Relaxed crystal structures

MgHgCd2Se4 (I-42m), relaxed in HSEsol:
{"group": "I-42m", "cell": {"a": 6.029, "c": 12.108}, "sites": [["Mg", "2a", 0, 0, 0], ["Hg", "2b", 0, 0, 0.5], ["Cd", "4d", 0, 0.5, 0.25], ["Se", "8i", 0.244, 0.244, 0.1235]]}

MgHg4Te5 (I-4m2), relaxed in HSEsol:
{"group": "I-4m2", "cell": {"a": 4.581, "c": 32.175}, "sites": [["Mg", "2a", 0, 0, 0], ["Hg", "4e", 0, 0, 0.1997], ["Hg", "4e", 0, 0, 0.4006], ["Te", "2c", 0, 0.5, 0.25], ["Te", "4f", 0, 0.5, 0.0488], ["Te", "4f", 0, 0.5, 0.6496]]}

K2HgSnSe4 (I-42m), relaxed in HSEsol:
{"group": "I-42m", "cell": {"a": 8.03, "c": 6.939}, "sites": [["K", "4c", 0, 0.5, 0], ["Hg", "2a", 0, 0, 0], ["Sn", "2b", 0, 0, 0.5], ["Se", "8i", 0.172, 0.172, 0.2678]]}

CsYHgSe3 (Cmcm), relaxed in HSEsol:
{"group": "Cmcm", "cell": {"a": 4.217, "b": 15.895, "c": 10.959}, "sites": [["Cs", "4c", 0, 0.256, 0.25], ["Y", "4a", 0, 0, 0], ["Hg", "4c", 0, 0.5452, 0.25], ["Se", "4c", 0, 0.9392, 0.25], ["Se", "8f", 0, 0.38, 0.542]]}

HgIn4Te2Se (P2/m), relaxed in HSEsol:
{"group": "P2/m", "cell": {"a": 7.12, "b": 4.246, "c": 7.564, "beta": 108.91}, "sites": [["Hg", "1a", 0, 0, 0], ["In", "2m", 0.228, 0, 0.7446], ["In", "2n", 0.2282, 0.5, 0.2487], ["Te", "1e", 0.5, 0.5, 0], ["Te", "1g", 0.5, 0, 0.5], ["Se", "1f", 0, 0.5, 0.5]]}

Hg5Te4S (R3m), relaxed in HSEsol:
{"group": "R3m", "cell": {"a": 4.497, "c": 55.022}, "sites": [["Hg", "3a", 0, 0, 0], ["Hg", "3a", 0, 0, 0.1953], ["Hg", "3a", 0, 0, 0.391], ["Hg", "3a", 0, 0, 0.5976], ["Hg", "3a", 0, 0, 0.793], ["Te", "3a", 0, 0, 0.1447], ["Te", "3a", 0, 0, 0.5469], ["Te", "3a", 0, 0, 0.7425], ["Te", "3a", 0, 0, 0.949], ["S", "3a", 0, 0, 0.345]]}

Hg4CdSe5 (I-4m2), relaxed in HSEsol:
{"group": "I-4m2", "cell": {"a": 4.31, "c": 30.449}, "sites": [["Hg", "4e", 0, 0, 0.1998], ["Hg", "4e", 0, 0, 0.4004], ["Cd", "2a", 0, 0, 0], ["Se", "2c", 0, 0.5, 0.25], ["Se", "4f", 0, 0.5, 0.0494], ["Se", "4f", 0, 0.5, 0.6497]]}

K2HgGeSe4 (I-42m), relaxed in HSEsol:
{"group": "I-42m", "cell": {"a": 7.956, "c": 6.829}, "sites": [["K", "4c", 0, 0.5, 0], ["Hg", "2a", 0, 0, 0], ["Ge", "2b", 0, 0, 0.5], ["Se", "8i", 0.1645, 0.1645, 0.2841]]}

CsPrHgSe3 (Cmcm), relaxed in HSEsol:
{"group": "Cmcm", "cell": {"a": 4.34, "b": 15.856, "c": 11.278}, "sites": [["Cs", "4c", 0, 0.2556, 0.25], ["Pr", "4a", 0, 0, 0], ["Hg", "4c", 0, 0.5414, 0.25], ["Se", "4c", 0, 0.9367, 0.25], ["Se", "8f", 0, 0.3762, 0.5517]]}

Na2HgSnS4 (I-4), relaxed in HSEsol:
{"group": "I-4", "cell": {"a": 6.356, "c": 10.431}, "sites": [["Na", "2a", 0, 0, 0], ["Na", "2c", 0, 0.5, 0.25], ["Hg", "2b", 0, 0, 0.5], ["Sn", "2d", 0, 0.5, 0.75], ["S", "8g", 0.2116, 0.2646, 0.6275]]}
